Relaxed structures from a DFT study of SiMe3(NMe2) adsorbed on bare β-Si3N4(0001)

They can include metastable forms and reference structures, such as a clean host or a free molecule. Learned potentials proposed many of the starting structures, and made any amorphous part.

A slab (C5H33N61Si46), relaxed in r2SCAN+rVV10 with the first 60 atoms held:
145
Lattice="13.1581 0 0 -6.5791 11.3953 0 0 0 28" pbc="T T F"
H 10.907 0.976 5
H 6.859 1.361 5
H 1.971 1.461 5
H 4.328 4.775 5
H 0.28 5.159 5
H 8.55 5.26 5
H -2.251 8.573 5
H 6.859 8.957 5
H 1.971 9.058 5
H 4.546 1.866 5.36
H -0.657 2.727 5.36
H 9.268 3.005 5.359
H -2.033 5.664 5.36
H 5.922 6.525 5.36
H 2.689 6.803 5.359
H 4.546 9.463 5.36
H -0.657 10.323 5.36
H -3.89 10.602 5.359
N 8.772 0 6.197
Si 10.487 0.212 6.197
Si 7.731 1.379 6.197
Si 1.52 2.207 6.197
N -0.203 2.392 6.197
N 4.609 2.426 6.197
N 8.752 2.779 6.197
N 2.193 3.798 6.197
Si 3.908 4.011 6.197
Si 1.152 5.177 6.197
Si 8.099 6.006 6.197
N -1.97 6.225 6.197
N 6.376 6.191 6.197
N 2.173 6.577 6.197
N -4.386 7.597 6.197
Si -2.672 7.809 6.197
Si 7.731 8.975 6.197
Si 1.52 9.804 6.197
N -0.203 9.989 6.197
N 4.609 10.023 6.197
N -4.406 10.375 6.197
N 4.386 0 7.649
N 10.985 1.02 7.649
N 1.97 1.372 7.649
N 6.782 1.406 7.649
Si 5.059 1.591 7.649
Si -1.152 2.42 7.649
Si 9.251 3.586 7.649
N -2.193 3.799 7.649
N 4.406 4.818 7.649
N 0.203 5.205 7.649
N 8.549 5.171 7.649
Si -1.52 5.389 7.649
Si 5.427 6.218 7.649
Si 2.672 7.384 7.649
N 4.386 7.597 7.649
N -2.173 8.617 7.649
N 1.97 8.969 7.649
N 6.782 9.003 7.649
Si 5.059 9.188 7.649
Si -1.152 10.017 7.649
Si -3.908 11.183 7.649
N 8.784 0.019 9.115
Si 10.526 0.199 9.134
Si 7.748 1.404 9.069
Si 1.487 2.199 9.103
N 4.631 2.404 9.111
N 8.74 2.827 9.117
N 2.193 3.786 9.114
Si 3.918 3.978 9.053
Si 1.169 5.197 9.072
Si 8.072 6.007 9.066
N -1.938 6.213 9.11
N 6.359 6.163 9.101
N 2.163 6.606 9.106
N 8.772 7.594 9.11
Si -2.665 7.782 9.061
Si 7.74 8.994 9.065
Si 1.504 9.822 9.063
N -0.23 9.959 9.11
N 4.656 10.019 9.107
N -4.424 10.411 9.108
N -0.236 2.376 9.151
N 6.797 1.336 10.532
N 4.371 4.833 10.494
N 0.227 5.139 10.543
N 8.602 5.242 10.544
N -2.278 8.621 10.53
N 6.805 8.895 10.521
N 2.021 9.034 10.512
N 10.952 1.014 10.622
N 1.965 1.394 10.594
Si 5.073 1.563 10.624
Si -1.207 2.413 10.642
Si 9.225 3.604 10.646
Si -1.502 5.392 10.62
Si 5.413 6.226 10.608
Si 2.678 7.424 10.619
N 4.388 7.591 10.553
Si 5.054 9.184 10.635
Si -1.171 9.983 10.631
Si -3.908 11.174 10.625
N -2.199 11.379 10.598
N 10.955 3.81 10.651
Si 3.901 3.813 11.73
Si 7.964 1.419 11.766
Si 1.369 5.328 11.789
Si 7.891 6.141 11.786
Si -2.731 7.577 11.777
Si 7.917 9.029 11.774
Si 1.314 9.941 11.753
Si 1.546 2.275 11.979
N 4.567 2.379 12.024
N 8.698 2.826 12.035
N -1.937 6.207 12.04
N 6.311 6.164 12.038
N 2.166 6.692 12.034
N -0.268 9.883 12.036
N 4.692 9.979 12.026
N -4.38 10.359 12.023
Si 10.557 0.054 12.088
N -0.179 2.457 12.104
N 2.24 3.876 12.113
N 2.145 11.353 12.179
N 8.755 7.576 12.265
H -0.173 5.489 13.03
H 0.481 0.142 13.643
C 10.794 0.892 13.706
H 10.499 1.94 13.697
N 1.552 1.977 13.823
Si -0.063 3.012 13.754
C 0.201 4.877 13.889
H 11.805 0.747 14.057
H 1.18 5.203 14.246
H -4.441 11.385 14.198
C 1.237 0.591 14.284
H 10.136 0.37 14.406
H 3.574 1.934 14.431
H 2.83 3.539 14.489
H -0.523 5.27 14.611
C 2.664 2.482 14.67
H 0.895 0.628 15.318
C -0.871 2.746 15.412
H -1.843 3.244 15.426
H 2.395 2.327 15.717
H 12.154 1.734 15.773
H -0.222 3.298 16.104

A slab (C5H33N61Si46), relaxed in r2SCAN+rVV10 with the first 60 atoms held:
145
Lattice="13.1581 0 0 -6.5791 11.3953 0 0 0 28" pbc="T T F"
H 10.907 0.976 5
H 6.859 1.361 5
H 1.971 1.461 5
H 4.328 4.775 5
H 0.28 5.159 5
H 8.55 5.26 5
H -2.251 8.573 5
H 6.859 8.957 5
H 1.971 9.058 5
H 4.546 1.866 5.36
H -0.657 2.727 5.36
H 9.268 3.005 5.359
H -2.033 5.664 5.36
H 5.922 6.525 5.36
H 2.689 6.803 5.359
H 4.546 9.463 5.36
H -0.657 10.323 5.36
H -3.89 10.602 5.359
N 8.772 0 6.197
Si 10.487 0.212 6.197
Si 7.731 1.379 6.197
Si 1.52 2.207 6.197
N -0.203 2.392 6.197
N 4.609 2.426 6.197
N 8.752 2.779 6.197
N 2.193 3.798 6.197
Si 3.908 4.011 6.197
Si 1.152 5.177 6.197
Si 8.099 6.006 6.197
N -1.97 6.225 6.197
N 6.376 6.191 6.197
N 2.173 6.577 6.197
N -4.386 7.597 6.197
Si -2.672 7.809 6.197
Si 7.731 8.975 6.197
Si 1.52 9.804 6.197
N -0.203 9.989 6.197
N 4.609 10.023 6.197
N -4.406 10.375 6.197
N 4.386 0 7.649
N 10.985 1.02 7.649
N 1.97 1.372 7.649
N 6.782 1.406 7.649
Si 5.059 1.591 7.649
Si -1.152 2.42 7.649
Si 9.251 3.586 7.649
N -2.193 3.799 7.649
N 4.406 4.818 7.649
N 0.203 5.205 7.649
N 8.549 5.171 7.649
Si -1.52 5.389 7.649
Si 5.427 6.218 7.649
Si 2.672 7.384 7.649
N 4.386 7.597 7.649
N -2.173 8.617 7.649
N 1.97 8.969 7.649
N 6.782 9.003 7.649
Si 5.059 9.188 7.649
Si -1.152 10.017 7.649
Si -3.908 11.183 7.649
Si 10.506 0.186 9.085
Si 7.763 1.396 9.069
Si 1.476 2.217 9.055
N -0.251 2.392 9.126
N 4.654 2.423 9.104
N 8.778 2.816 9.119
N 2.189 3.797 9.122
Si 3.924 3.977 9.063
Si 1.166 5.19 9.093
Si 8.09 5.996 9.078
N 6.362 6.135 9.11
N 2.175 6.583 9.087
N -4.376 7.583 9.108
Si -2.649 7.815 9.112
Si 7.749 8.974 9.054
Si 1.481 9.783 9.127
N -0.228 9.973 9.078
N 4.648 10.005 9.115
N -4.443 10.398 9.085
N 2.207 11.377 9.142
N -1.894 6.237 9.169
N 4.327 0.032 10.514
N 6.817 1.331 10.499
N 2.026 1.425 10.481
N 4.36 4.785 10.545
Si 2.703 7.397 10.532
N -2.271 8.701 10.53
N 6.807 8.874 10.51
N 10.908 1.019 10.572
Si 5.105 1.557 10.61
N 0.287 5.171 10.618
N 8.639 5.235 10.57
Si 5.431 6.174 10.624
N 4.402 7.57 10.588
N 1.92 8.925 10.592
Si 5.091 9.165 10.623
Si -1.179 10.091 10.563
Si -3.94 11.197 10.577
Si -1.179 2.407 10.665
Si 9.249 3.576 10.676
Si -1.433 5.466 10.69
N -2.167 3.873 10.751
Si 3.929 3.677 11.75
Si 7.941 1.293 11.782
Si 1.385 2.264 11.767
Si 7.923 6.213 11.755
Si -5.232 9.06 11.756
Si 3.817 11.306 11.801
N 2.326 6.412 11.905
N -0.266 10.236 11.904
N -0.189 2.345 12.024
N 8.756 2.677 12.007
Si 1.298 5.082 11.989
N 6.343 6.163 12.039
N 4.684 9.97 12.03
N -4.547 10.492 11.98
N 4.715 2.325 12.058
N -1.56 6.585 12.143
Si -2.606 8.002 12.067
Si 1.233 9.637 12.066
N -4.37 7.62 12.2
N 2.275 3.667 12.251
N 2.177 11.25 12.301
H 3.078 6.509 12.576
H -2.777 10.086 13.171
H -1.4 4.25 13.33
Si -0.409 7.001 13.453
C 0.988 8.365 13.488
C -2.383 9.134 13.525
N 0.442 5.32 13.603
H 1.887 7.893 13.887
H -1.377 9.353 13.857
C -0.587 4.312 14.046
H -0.122 3.335 14.11
H -3.019 8.798 14.346
H 0.626 9.025 14.29
H 2.318 5.975 14.422
H 1.894 4.281 14.74
C 1.507 5.295 14.66
H -0.961 4.615 15.02
H -2.249 6.665 15.118
C -1.227 7.045 15.151
H 1.073 5.594 15.612
H -1.257 8.053 15.551
H -0.679 6.438 15.872
